Relaxed surfaces of Hf8O15F2 (P-1)

Miller indices refer to the conventional cell with roughly a = 5.1 Å, b = 5.2 Å, c = 21.6 Å, alpha = 92.5°, beta = 92.6°, gamma = 89.8°. A slab's termination, or an adsorbate's site, needn't be the most stable one. Unless it was free, the lattice is the bulk crystal's, which may come from another functional.

A (-113) slab (16 F, 64 Hf and 120 O atoms), relaxed in r2SCAN with the first 78 atoms held:
200
Lattice="7.2522 0 0 1.7232 24.1592 0 0 0 28.093" pbc="T T F"
O 4.714 21.47 11.729
O 2.213 24.137 11.694
O 3.448 5.995 12.048
Hf 7.477 13.966 11.981
Hf 8.411 17.389 12.034
O 8.479 19.535 12.025
Hf 6.575 20.267 11.966
Hf 2.126 11.087 12.108
O 7.409 11.809 12.084
O 5.939 3.313 12.152
O 3.98 10.047 12.157
O 2.456 1.397 12.413
Hf 0.547 2.125 12.368
Hf 5.03 17.107 12.448
O 3.121 17.835 12.403
Hf 3.188 19.985 12.381
Hf 4.111 23.406 12.436
O 5.42 7.424 12.733
Hf 3.451 8.145 12.709
O 1.596 9.185 12.659
O 6.89 15.919 12.665
Hf 4.417 1.843 12.782
Hf 5.351 5.267 12.836
O 2.128 13.237 12.769
O 6.072 23.857 12.792
Hf 7.977 23.125 12.851
O 5.086 19.255 13.122
O 2.585 21.921 13.087
Hf 7.371 7.833 13.221
O 4.127 15.328 13.242
Hf 1.957 4.965 13.258
O 7.285 5.687 13.281
O 6.317 1.106 13.521
O 3.807 3.787 13.485
F 5.066 12.025 13.548
O 7.041 21.367 13.638
O 2.052 7.051 13.92
F 6.607 9.663 13.897
O 1.035 3.21 14.04
O 8.092 17.664 14.053
F 2.52 11.211 14.196
O 7.074 13.823 14.173
F 4.061 8.85 14.545
O 3.809 23.666 14.455
O 5.32 17.088 14.608
O 2.81 19.768 14.571
O 1.841 15.187 14.812
Hf 7.169 15.91 14.835
O 4.999 5.547 14.851
Hf 1.756 13.042 14.872
O 4.041 1.62 14.97
O 8.265 23.113 15.006
Hf 2.873 21.909 15.242
O 6.998 7.637 15.324
Hf 3.775 15.608 15.257
Hf 4.71 19.032 15.311
O 4.778 21.177 15.301
O 2.237 4.955 15.428
O 7.53 11.69 15.434
Hf 5.676 12.73 15.384
O 3.707 13.451 15.36
Hf 4.097 3.768 15.645
Hf 5.939 0.889 15.712
O 6.006 3.039 15.69
Hf 8.58 18.749 15.725
O 6.671 19.477 15.68
Hf 6.739 21.627 15.657
O 5.147 10.827 15.936
O 3.188 17.562 15.941
O 1.718 9.066 16.009
Hf 7.001 9.787 15.985
O 5.679 14.88 16.045
Hf 2.552 0.608 16.127
O 0.647 1.34 16.068
Hf 0.715 3.485 16.059
Hf 1.65 6.909 16.112
O 8.637 20.897 16.399
O 6.136 23.564 16.364
F 2.227 9.192 6.348
O 8.187 14.335 7.518
O 7.189 10.658 7.715
O 3.893 20.313 7.931
Hf 1.857 9.854 8.092
O 2.109 11.932 8.107
O 5.376 13.66 8.054
O 2.993 16.552 8.106
O 5.047 2.173 8.323
F 4.832 5.107 8.319
Hf 7.33 12.768 8.28
O 3.997 10.154 8.409
O 8.298 19.733 8.417
O 5.949 22.541 8.523
O 4.996 17.907 8.645
O 7.803 8.336 8.686
Hf 3.031 18.736 8.698
Hf 4.802 15.784 8.776
O 2.277 1.588 8.854
O 7.27 4.378 8.921
Hf 5.923 9.488 8.856
Hf 3.945 12.353 8.85
O 6.824 16.273 8.85
O 5.414 7.497 9.041
Hf 1.478 15.473 9.047
O 7.959 23.918 9.005
Hf 4.273 0.554 9.133
Hf 6.895 18.397 9.232
Hf 7.763 21.78 9.167
O 2.529 22.291 9.242
O 2.02 5.767 9.3
Hf 7.234 6.416 9.44
O 3.312 14.293 9.424
Hf 4.416 21.474 9.452
Hf 0.866 0.245 9.64
Hf 1.782 3.565 9.63
O 5.774 11.551 9.606
Hf 5.62 3.335 9.783
Hf 3.938 6.107 9.878
O 1.475 17.612 9.899
O 6.254 20.293 9.862
O 7.82 13.655 9.983
O 3.703 3.984 10.176
F 1.669 10.363 10.218
O 0.214 2.143 10.255
O 4.429 23.627 10.296
O 3.478 19.694 10.382
F 3.306 8.013 10.58
O 5.806 5.524 10.719
O 4.609 16.015 10.75
O 4.789 1.48 10.794
F 6.263 9.491 10.902
O 3.512 12.19 10.886
F 0.602 7.19 11.225
O 7.593 22.012 11.15
O 1.76 15.435 11.327
O 6.494 18.133 11.278
O 1.436 3.904 11.582
Hf 5.48 11.385 11.629
O 5.529 13.534 11.554
Hf 3.595 14.29 11.572
Hf 5.532 6.585 16.521
O 3.598 7.34 16.539
Hf 3.647 9.49 16.464
O 7.69 16.971 16.511
O 2.633 2.742 16.814
O 7.367 5.44 16.766
F 1.272 13.684 16.868
O 3.257 23.021 16.942
O 5.615 8.685 17.207
F 2.864 11.384 17.191
O 4.518 4.86 17.343
O 4.338 19.394 17.299
O 3.32 15.351 17.374
F 5.821 12.862 17.513
O 5.649 1.18 17.711
O 1.66 18.731 17.838
O 6.421 21.407 17.797
F 7.457 10.512 17.875
O 5.424 16.89 17.917
O 1.307 7.22 18.11
O 2.873 0.581 18.231
O 0.4 3.262 18.194
Hf 5.188 14.767 18.215
Hf 3.506 17.539 18.31
O 3.353 9.323 18.487
Hf 7.345 17.31 18.463
Hf 8.26 20.63 18.452
Hf 6.434 23.56 18.641
O 5.814 6.581 18.669
Hf 1.892 14.458 18.653
O 7.107 15.107 18.793
Hf 2.232 2.477 18.861
O 8.321 22.743 18.85
Hf 3.086 23.253 18.926
Hf 0.397 5.401 19.046
Hf 4.854 20.321 18.96
O 3.712 13.378 19.052
O 2.891 21.116 19.088
O 2.303 4.602 19.243
Hf 5.181 8.522 19.243
Hf 3.203 11.387 19.237
O 1.856 16.496 19.172
O 6.85 19.286 19.239
Hf 4.325 5.091 19.317
Hf 6.095 2.139 19.395
O 4.131 2.967 19.448
O 1.324 12.538 19.407
O 4.9 22.493 19.57
O 0.829 1.142 19.676
O 5.129 10.721 19.684
Hf 1.797 8.107 19.813
F 4.294 15.768 19.774
O 4.08 18.702 19.77
O 6.134 4.323 19.987
O 3.751 7.215 20.039
O 7.018 8.943 19.986
Hf 7.269 11.02 20.001
O 5.233 0.561 20.162
O 1.937 10.217 20.378
O 0.939 6.54 20.575
F 6.9 11.682 21.745

A (1-13) slab (16 F, 64 Hf and 120 O atoms), relaxed in r2SCAN with the first 86 atoms held:
200
Lattice="7.2522 0 0 2.1772 24.3126 0 0 0 29.1467" pbc="T T F"
O 7.257 7.819 11.879
O 5.915 20.436 11.851
O 1.567 3.031 11.972
O 5.086 14.726 12
Hf 6.575 16.256 12.138
O 7.678 10.636 12.151
Hf 3.188 15.755 12.154
O 3.188 11.45 12.289
O 2.522 19.384 12.271
O 5.451 1.852 12.369
Hf 6.85 3.475 12.541
Hf 3.517 2.877 12.59
F 2.368 5.759 12.64
O 2.909 22.124 12.59
O 5.682 22.912 12.729
F 4.915 6.762 12.916
O 5.392 9.283 12.961
O 4.714 17.156 12.972
Hf 1.328 12.324 13.122
Hf 4.71 12.825 13.107
O 7.511 17.927 13.095
O 2.81 13.856 13.268
O 4.995 4.126 13.353
O 1.977 8.105 13.438
O 7.881 20.69 13.422
Hf 3.832 23.789 13.548
Hf 7.226 24.308 13.544
Hf 7.326 9.171 13.563
Hf 3.468 9.69 13.559
O 3.145 1.061 13.669
O 6.671 12.789 13.685
O 7.379 5.04 13.754
O 4.49 19.623 13.839
O 7.041 15.552 14.012
Hf 2.59 20.654 14
Hf 5.972 21.155 13.985
O 2.585 16.323 14.135
O 9.16 24.196 14.146
F 7.46 2.404 14.191
O 1.618 10.567 14.378
F 2.754 3.407 14.467
Hf 1.605 6.289 14.517
O 4.39 11.355 14.517
Hf 5.525 5.692 14.566
O 6.923 7.314 14.738
O 4.778 14.095 14.836
O 4.111 22.029 14.818
Hf 7.977 17.223 14.969
Hf 4.111 17.724 14.953
O 6.874 22.843 14.956
O 3.556 6.136 15.135
O 2.213 18.753 15.107
O 5.117 1.348 15.228
O 1.384 13.043 15.256
O 3.976 8.953 15.406
Hf 6.739 14.072 15.41
Hf 2.873 14.573 15.393
O 6.738 9.767 15.545
O 6.072 17.701 15.527
O 1.75 0.169 15.625
Hf 7.068 1.194 15.845
Hf 3.148 1.792 15.796
O 6.459 20.441 15.846
F 5.919 4.076 15.895
O 1.98 21.229 15.985
F 1.213 5.079 16.172
O 1.69 7.6 16.217
O 8.265 15.473 16.228
Hf 4.878 10.641 16.378
Hf 1.008 11.142 16.363
O 3.809 16.244 16.351
O 6.36 12.173 16.524
O 1.294 2.444 16.608
O 5.527 6.422 16.694
O 4.179 19.007 16.678
Hf 3.624 7.488 16.819
Hf 7.018 8.007 16.814
Hf 7.382 22.106 16.804
Hf 3.524 22.625 16.8
O 2.969 11.106 16.94
O 8.873 23.691 16.925
O 3.677 3.357 17.01
O 8.04 17.94 17.095
Hf 2.27 19.472 17.24
O 3.339 13.869 17.267
Hf 6.14 18.971 17.256
O 7.109 18.923 7.663
O 2.774 19.53 7.763
O 4.838 17.158 8.352
Hf 8.165 20.37 8.572
Hf 4.161 20.909 8.62
O 5.165 4.645 8.663
O 8.654 16.397 8.685
O 2.388 21.939 8.658
O 6.219 21.24 8.763
Hf 6.776 17.45 8.921
Hf 3.05 17.771 8.908
O 1.669 3.589 9.04
O 4.238 12.351 8.974
O 7.001 13.13 9.126
Hf 3.344 5.049 9.428
Hf 7.046 4.797 9.457
O 6.546 23.958 9.469
O 7.246 0.47 9.578
F 6.322 6.847 9.554
F 1.354 8.545 9.671
O 1.903 11.028 9.686
O 8.443 18.82 9.841
O 1.477 5.919 9.87
Hf 5.108 13.83 9.927
Hf 8.378 14.558 9.875
O 4.086 19.471 9.88
O 6.481 15.516 9.996
O 5.627 9.823 10.088
O 3.164 14.584 10.247
O 4.318 22.219 10.205
Hf 1.431 1.861 10.29
O 3.822 6.785 10.27
Hf 3.793 10.955 10.316
Hf 7.344 11.355 10.265
Hf 5.397 1.042 10.362
O 6.745 2.916 10.404
O 8.128 21.316 10.577
O 3.469 1.88 10.66
Hf 6.307 22.376 10.656
Hf 2.459 22.887 10.65
O 3.41 17.263 10.836
O 6.274 17.995 10.882
F 3.923 4.304 11.122
Hf 5.374 8.059 11.105
Hf 1.947 7.507 11.179
O 5.366 12.263 11.212
O 8.16 13.041 11.295
F 6.553 5.178 11.354
O 3.406 8.997 11.438
O 8.461 15.713 11.593
O 7.876 23.728 11.599
O 1.295 0.227 11.662
Hf 7.801 19.418 11.744
Hf 4.434 18.891 11.798
O 6.085 14.642 17.345
O 5.471 22.525 17.435
F 3.726 0.766 17.535
O 5.154 8.861 17.648
O 7.988 9.621 17.745
Hf 1.857 4.018 17.769
Hf 5.147 4.647 17.76
F 6.455 1.64 17.858
O 3.277 5.659 17.992
O 7.648 20.333 18.083
O 8.307 12.272 18.239
O 3.146 21.177 18.217
Hf 4.243 15.506 18.323
Hf 7.632 16 18.309
O 7.149 4.501 18.363
O 5.802 17.069 18.384
O 4.988 11.314 18.511
O 3.614 23.942 18.48
Hf 3.089 12.285 18.638
Hf 6.37 13.024 18.574
O 7.389 7.279 18.679
O 3.004 8.066 18.738
O 2.362 16.122 18.78
F 2.055 2.325 18.996
O 2.752 18.82 19.045
O 7.478 22.795 18.954
O 5.469 19.557 19.147
F 4.825 3.176 19.213
Hf 8.959 24.252 19.235
Hf 5.508 23.755 19.259
O 4.503 13.669 19.406
O 7.347 14.453 19.517
Hf 1.074 8.967 19.623
Hf 4.625 9.411 19.613
O 5.228 5.642 19.707
O 2.787 10.455 19.842
O 1.964 4.61 19.949
Hf 3.294 6.506 20.018
O 4.897 0.69 20.111
Hf 7.273 5.642 20.056
Hf 3.536 20.584 20.127
Hf 7.054 20.835 20.054
O 6.579 9.624 20.209
O 7.709 17.207 20.192
O 4.284 16.426 20.343
O 5.235 21.998 20.303
Hf 2.518 17.456 20.373
Hf 5.726 17.982 20.428
O 7.229 1.498 20.625
F 2.436 23.105 20.643
O 8.935 20.713 20.679
F 2.398 0.657 20.777
O 1.43 7.097 20.773
Hf 5.363 2.434 20.929
Hf 1.647 2.707 20.9
O 4.304 7.93 20.908
O 3.858 18.817 21.245
O 7.036 3.899 21.279
O 6.602 19.461 21.398
O 3.534 2.851 21.677

A (111) slab (12 F, 48 Hf and 90 O atoms), relaxed in r2SCAN:
150
Lattice="7.3316 0 0 -3.6062 22.2397 0 0 0 26.2453" pbc="T T F"
O 3.345 11.811 7.673
O 0.447 12.378 7.708
O 0.818 14.875 8.013
Hf -0.977 13.891 8.229
Hf 2.299 13.365 8.3
O 4.289 14.223 8.3
O 3.875 17.037 8.311
O 0.991 17.706 8.273
O 4.126 8.743 8.381
F -1.648 10.848 8.455
O 1.357 20.166 8.626
F 1.802 9.842 8.716
Hf -0.449 19.163 8.832
O -2.514 19.498 8.844
O 0.718 0.063 8.932
O 5.153 0.752 8.875
Hf 2.846 18.655 8.898
Hf 3.738 10.541 9.109
O 5.502 3.245 9.237
F -0.294 8.74 9.256
Hf 0.22 10.998 9.255
Hf 3.708 2.199 9.438
O 1.639 2.523 9.436
O -1.143 15.552 9.408
Hf 6.987 1.669 9.496
O 5.768 6.218 9.538
O 1.315 5.308 9.591
Hf 0.779 16.216 9.703
O -0.796 12.859 9.833
Hf 4.183 15.802 9.79
Hf 4.199 7.55 9.91
O 1.969 12.074 9.888
F 2.189 7.621 9.962
O 2.364 14.702 10.027
Hf 0.241 6.883 10.105
O -0.604 20.765 10.059
Hf 1.322 21.47 10.305
O -0.376 18 10.352
Hf -2.618 21.04 10.396
O 2.549 17.338 10.454
O 2.907 19.95 10.621
O 3.538 3.763 10.691
O 3.762 0.998 10.94
Hf 5.445 4.52 10.949
O 4.205 9.184 10.936
O 6.691 0.322 11.045
Hf 1.515 3.984 11.025
O 4.216 11.668 11.059
O -0.292 2.898 11.22
O -0.329 10.774 11.167
O 4.573 14.174 11.486
O 4.345 6.239 11.582
Hf 2.671 13.143 11.614
O -0.077 5.435 11.693
O -2.585 16.776 11.69
O 0.163 7.912 11.843
Hf -1.294 12.682 11.796
O 0.296 16.01 11.76
O 0.66 13.243 12.115
O -2.234 19.334 12.076
F 1.951 9.86 12.231
Hf 3.214 18.323 12.237
O -2.052 21.975 12.287
Hf -0.725 17.839 12.376
O 0.851 21.241 12.36
O 1.915 2.304 12.656
Hf 3.957 10.259 12.7
O 1.192 18.493 12.66
Hf 0.013 1.293 12.831
O 2.14 4.951 12.909
Hf -0.03 9.684 12.865
Hf 3.422 0.789 12.967
O 4.966 4.166 12.957
O 2.579 14.744 12.971
F 2.511 7.399 13.084
F 5.404 8.788 13.161
O 5.336 1.443 13.274
O -1.556 11.236 13.336
O 2.949 12.021 13.288
Hf 4.493 15.398 13.278
Hf 0.613 6.503 13.38
Hf 0.57 14.894 13.415
Hf 3.958 5.928 13.545
O -1.332 13.883 13.59
O 3.117 19.934 13.585
O 3.458 17.186 13.885
Hf -2.298 20.587 13.87
F 5.964 6.327 14.014
O -0.971 16.452 13.958
Hf 1.094 20.104 14.008
O -0.076 2.944 14.13
O -0.788 19.093 14.17
Hf 1.878 3.505 14.449
O 0.42 8.275 14.402
O 0.287 0.177 14.485
Hf 5.244 3.044 14.631
O 0.661 10.752 14.552
O -0.437 21.65 14.555
O 3.57 9.948 14.663
O 3.343 2.013 14.759
O 0.875 13.289 15.026
O 0.912 5.413 15.078
O 3.699 4.519 15.186
Hf -0.931 12.203 15.22
O 1.224 15.865 15.2
O 3.71 7.003 15.31
Hf 2.47 11.667 15.296
O 4.153 15.189 15.306
O 4.377 12.424 15.554
O 1.402 18.477 15.624
Hf -0.404 17.387 15.85
O 1.76 21.088 15.791
Hf 2.987 16.957 15.94
O -2.647 20.426 15.893
Hf 0.343 9.304 16.141
O 5.551 1.485 16.218
O -2.419 17.662 16.186
Hf 3.716 8.637 16.335
F 5.726 8.566 16.283
O 1.379 3.327 16.412
O 5.946 4.113 16.357
Hf 3.732 0.385 16.455
Hf 3.53 22.211 16.542
O 2.148 9.969 16.707
O -0.731 10.879 16.654
Hf 0.928 14.518 16.75
O 1.726 0.635 16.837
O -1.055 13.664 16.81
Hf 4.207 13.988 16.807
Hf 0.363 5.189 16.991
F 0.878 7.447 16.989
O 2.413 12.942 17.008
Hf 4.177 5.646 17.136
O -0.134 16.124 17.313
Hf 1.463 19.772 17.347
O 2.762 15.435 17.37
O -0.509 18.929 17.401
Hf -2.573 19.264 17.413
F 6.113 6.345 17.529
O 2.952 18.261 17.62
F 2.232 5.339 17.79
O 3.626 1.964 17.945
Hf 5.616 2.822 17.946
O 3.79 7.444 17.864
O 0.434 21.389 17.934
Hf 1.561 2.296 18.017
O 3.318 20.721 17.972
O 7.097 1.312 18.232
O 0.136 3.809 18.538
O 4.57 4.376 18.573

A (11-2) slab (12 F, 48 Hf and 90 O atoms), relaxed in r2SCAN:
150
Lattice="7.3316 0 0 0.2841 22.3049 0 0 0 27.8004" pbc="T T F"
O 1.89 6.248 7.644
O 5.286 5.796 8.023
Hf 7.389 5.41 8.249
O 1.067 9.793 8.308
O 1.498 3.833 8.408
Hf 3.326 4.882 8.594
O 7.211 7.345 8.677
Hf 1.926 8.104 8.736
O 3.853 9.076 8.685
O 4.483 3.284 8.793
F 6.174 11.338 8.872
Hf 5.233 7.591 9.188
O 1.22 1.131 9.435
O 4.113 12.881 9.637
O 3.417 6.667 9.683
Hf 4.353 10.955 9.811
O 4.668 0.629 9.934
Hf 6.735 0.319 10.06
O 7.384 4.946 10.128
Hf 0.358 10.381 10.068
O 5.919 9.276 10.215
O 3.012 16.325 10.216
O 1.1 21.055 10.203
F 2.367 10.978 10.279
F 1.621 14.123 10.335
Hf 1.204 3.038 10.361
Hf 2.966 22.159 10.367
O 6.61 2.3 10.486
O 2.987 4.308 10.573
O 1.379 8.572 10.595
O 3.946 20.434 10.552
Hf 4.597 2.689 10.674
Hf 3.86 14.61 10.694
O 5.747 15.58 10.708
O 5.586 6.855 11.112
O 7.45 12.119 11.145
O 0.851 18.312 11.237
O 2.769 1.814 11.326
Hf 7.165 14.131 11.306
Hf 3.647 5.977 11.781
O 4.592 10.672 11.768
Hf 6.372 17.459 11.771
O 5.184 4.384 11.944
F 5.243 13.431 11.915
Hf 2.433 17.121 11.893
O 7.062 22.244 11.933
Hf 7.087 5.592 12.085
O 1.669 6.302 12.121
O 0.545 15.931 12.098
O 4.36 17.898 12.067
O 6.241 19.584 12.078
Hf 0.82 20.288 12.12
O 3.609 8.042 12.187
O 0.74 3.736 12.312
Hf 5.56 8.747 12.258
O 7.426 9.879 12.32
O 2.655 21.718 12.331
Hf 4.275 20.005 12.438
O 3.273 15.179 12.547
F 2.54 12.383 12.551
Hf 1.61 8.36 12.668
O 4.962 1.917 12.895
O 7 7.492 13.141
O 2.398 19.177 13.087
Hf 0.675 11.655 13.232
O 0.332 13.702 13.203
Hf 3.06 1.071 13.474
O 2.249 10.137 13.643
Hf 3.998 11.326 13.606
O 6.65 17.362 13.735
O 4.85 21.758 13.69
Hf 6.454 0.694 13.808
O 1.046 1.403 13.818
O 3.977 5.768 13.75
F 6.058 11.706 13.874
F 5.597 15.127 13.927
O 2.994 3.124 13.982
Hf 4.918 3.834 13.992
O 6.806 5.075 14.111
O 5.006 9.471 14.066
O 0.347 21.065 14.05
Hf 0.326 15.507 14.194
O 2.075 16.696 14.157
Hf 0.98 3.456 14.326
O 3.992 13.131 14.598
Hf 3.649 15.178 14.569
O 1.927 7.656 14.713
O 4.655 19.341 14.659
O 6.409 2.611 14.905
Hf 2.715 18.473 15.132
F 1.784 14.45 15.25
O 1.051 11.654 15.253
Hf 7.38 6.827 15.362
O 3.3 0.792 15.488
O 1.669 5.114 15.47
O 4.23 16.953 15.481
Hf 6.096 18.086 15.542
O 0.715 18.791 15.613
Hf 3.504 6.545 15.68
O 5.415 7.248 15.723
O 7.296 8.934 15.733
O 3.78 10.902 15.703
O 2.655 20.531 15.679
Hf 4.569 21.241 15.715
O 6.187 0.144 15.856
O 4.594 4.589 15.868
Hf 1.891 9.712 15.908
F 6.413 13.402 15.885
Hf 5.284 9.374 16.03
O 7.064 16.16 16.032
Hf 0.677 20.856 16.019
O 1.272 2.714 16.475
Hf 4.491 12.702 16.494
O 3.473 8.52 16.563
O 4.206 14.714 16.655
O 6.069 19.977 16.688
Hf 6.774 1.838 17.127
O 5.909 11.253 17.092
Hf 0.464 12.222 17.107
O 1.053 0.219 17.227
O 0.378 6.399 17.249
O 2.945 18.261 17.206
O 4.761 2.228 17.314
Hf 2.836 1.49 17.439
Hf 1.359 4.674 17.433
F 2.703 12.709 17.465
F 1.957 15.854 17.521
O 3.225 5.777 17.597
O 1.313 10.508 17.585
O 5.737 17.557 17.585
Hf 4.637 4.209 17.741
Hf 3.966 16.451 17.733
O 4.272 21.887 17.673
O 6.703 3.899 17.867
Hf 7.303 15.878 17.989
O 0.908 20.166 18.118
O 0.212 13.952 18.163
O 2.82 3.397 18.365
Hf 6.423 19.241 18.612
F 5.482 15.495 18.928
O 6.888 1.244 19.008
O 0.471 17.757 19.115
Hf 2.398 18.728 19.064
O 4.445 19.488 19.124
Hf 0.998 21.951 19.206
O 2.542 0.695 19.393
O 3.257 17.039 19.492
Hf 4.267 21.423 19.551
O 6.37 21.036 19.777
O 2.434 20.584 20.156

A (11-3) slab (16 F, 64 Hf and 120 O atoms), relaxed in r2SCAN:
200
Lattice="7.3316 0 0 -3.3068 23.4744 0 0 0 29.6306" pbc="T T F"
O 2.821 14.485 7.505
F 1.663 12.105 7.846
F 5.121 11.357 8.216
Hf 3.701 12.941 8.179
O -1.74 13.768 8.173
O 0.717 16.48 8.248
O -0.17 20.164 8.247
Hf -0.229 12.153 8.765
O -1.339 17.767 8.806
O 2.684 19.524 8.754
O 0.156 2.555 8.944
O 0.08 10.238 8.91
Hf -1.112 15.662 8.913
Hf 0.692 18.55 8.934
O -2.267 22.303 8.955
O 4.18 16.091 9.122
Hf 2.192 15.379 9.197
O 3.018 1.95 9.437
O 0.448 14.13 9.409
O 6.345 0.149 9.547
Hf 4.12 18.159 9.503
Hf 1.013 0.931 9.639
Hf 3.238 21.505 9.595
O 5.372 4.725 9.653
O 1.202 21.979 9.712
O 4.577 8.561 9.786
Hf -0.726 21.182 9.843
O 3.186 13.437 9.938
O 2.229 17.343 10.124
Hf 4.44 0.571 10.184
O 3.325 6.062 10.16
O -0.021 7.759 10.201
F 2.428 10.481 10.232
O -2.554 20.014 10.198
Hf 3.552 3.925 10.27
O 1.513 4.395 10.426
Hf 5.317 6.824 10.395
Hf -0.413 3.592 10.525
O 0.024 11.979 10.717
O 0.215 19.353 10.681
Hf 0.481 9.76 10.757
O -0.731 23.238 10.791
O 5.093 2.433 10.89
Hf 1.445 6.451 10.89
O -0.821 15.767 10.871
F 5.401 13.53 11.325
O 0.541 1.78 11.371
Hf 3.889 9.493 11.367
O 1.933 15.05 11.432
O -0.442 5.639 11.5
O 2.086 8.384 11.531
Hf 0.123 13.912 11.537
O 4.515 17.776 11.515
O 3.425 21.617 11.578
F -1.382 9.867 11.676
O 4.711 7.571 12.135
Hf 3.479 13.55 12.052
O -1.015 21.003 12.142
O 4.819 0.204 12.207
O 3.869 11.525 12.194
Hf 2.553 16.968 12.214
O 3.758 4.085 12.256
O 2.514 19.105 12.307
Hf 4.464 19.843 12.315
Hf -1.339 16.643 12.648
F 1.541 12.894 12.673
O 4.104 15.499 12.717
O 0.599 17.363 12.664
Hf 0.544 19.511 12.7
O 6.636 3.441 12.834
O 1.819 6.144 12.894
Hf -0.438 22.885 12.896
O 2.834 1.559 13.009
Hf 4.774 2.296 13.005
O 0.898 10.083 12.981
O -0.454 14.816 13.286
Hf 3.007 22.601 13.341
O -2.395 23.303 13.314
Hf 0.855 1.97 13.38
O -1.39 18.722 13.402
O 1.152 21.406 13.47
Hf -0.132 5.333 13.58
O -0.182 7.5 13.646
O 3.681 9.385 13.579
F -1.124 11.982 13.567
Hf 1.739 8.275 13.686
Hf 3.327 5.077 14.023
O 3.942 20.821 14.006
O 6.256 1.191 14.087
O 5.264 5.751 14.06
Hf 5.192 7.899 14.098
O 3.911 13.364 14.069
O 1.47 3.866 14.155
Hf 4.295 11.333 14.237
O 2.978 17.147 14.228
O 4.265 3.289 14.692
Hf 0.333 11 14.698
F 1.815 14.903 14.667
O 3.251 7.125 14.78
O -1.673 16.466 14.78
O 5.847 9.849 14.85
Hf 3.842 15.315 14.933
O 0.923 19.19 14.851
O -0.09 23.026 14.938
F 2.359 11.412 14.963
O 1.196 9.168 15.403
Hf -0.121 14.982 15.394
O 1.225 1.65 15.544
Hf -1.017 18.417 15.533
O 2.704 22.449 15.475
O 0.233 5.494 15.625
O 0.264 12.951 15.561
O -1.089 20.565 15.57
Hf 0.847 21.239 15.608
Hf 2.435 18.04 15.945
O 4.357 18.816 15.985
F 5.299 14.333 16.063
O 0.494 16.93 16.052
Hf 4.307 20.982 16.051
O 3.022 4.909 16.16
O 5.565 7.593 16.228
Hf 6.626 0.871 16.251
O 6.569 3.012 16.317
Hf 1.168 3.715 16.289
O 4.628 11.499 16.345
Hf 2.707 0.544 16.626
O 4.648 1.282 16.621
O 3.277 16.232 16.649
Hf 4.613 3.43 16.735
O 2.355 20.171 16.736
O -2.462 22.874 16.797
Hf 3.63 6.804 16.931
O 0.07 10.817 16.914
O 3.575 8.952 16.967
Hf 5.514 9.672 16.982
F 2.633 13.422 16.958
Hf -0.29 6.472 17.316
O 1.661 7.211 17.323
O 2.662 2.637 17.423
Hf 1.622 9.347 17.417
O 0.305 14.79 17.437
O 0.417 22.23 17.375
O 5.19 5.312 17.489
O -0.537 18.745 17.496
Hf 0.695 12.765 17.578
F -1.775 16.448 17.955
O 0.749 4.698 18.052
O -0.341 8.539 18.116
Hf 4.052 12.403 18.093
O 2.088 17.931 18.099
O -2.715 20.677 18.131
O 2.242 11.265 18.199
O 6.941 1.06 18.259
F -1.226 12.786 18.305
Hf 0.285 16.822 18.264
O 2.389 0.407 18.74
Hf 2.729 19.864 18.74
O 4.906 3.077 18.839
O 4.995 10.548 18.759
O 3.959 6.962 18.95
O 4.151 14.336 18.913
Hf 3.694 16.555 18.874
Hf -2.745 22.724 19.106
Hf -1.142 19.491 19.236
O 2.662 21.92 19.204
Hf 3.041 2.27 19.447
O -0.603 6.301 19.432
F 1.747 15.834 19.399
O 4.195 18.556 19.43
Hf 0.622 22.391 19.361
O 1.946 8.972 19.506
O 0.849 20.253 19.471
O 0.989 12.879 19.693
Hf 4.9 5.133 19.788
O -0.403 17.754 19.844
O 2.972 4.336 19.919
Hf 6.468 1.909 19.992
Hf 0.936 4.81 20.035
O -1.197 21.59 19.978
O 1.136 2.691 20.083
Hf 0.054 8.156 20.127
O 4.463 0.891 20.194
O 3.726 12.185 20.222
Hf 1.983 10.937 20.434
O -0.006 10.224 20.509
O -0.006 0.286 20.687
O 6.442 4.012 20.676
Hf 3.482 7.766 20.696
Hf 5.287 10.653 20.717
O 4.094 16.077 20.72
O 5.514 8.548 20.824
O 1.491 6.791 20.876
Hf 4.404 14.162 20.865
O 4.344 6.151 21.383
O 3.458 9.835 21.383
F -0.947 14.958 21.414
O -1.417 12.547 21.458
Hf 0.473 13.375 21.452
F 2.512 14.21 21.785
O 1.354 11.831 22.126
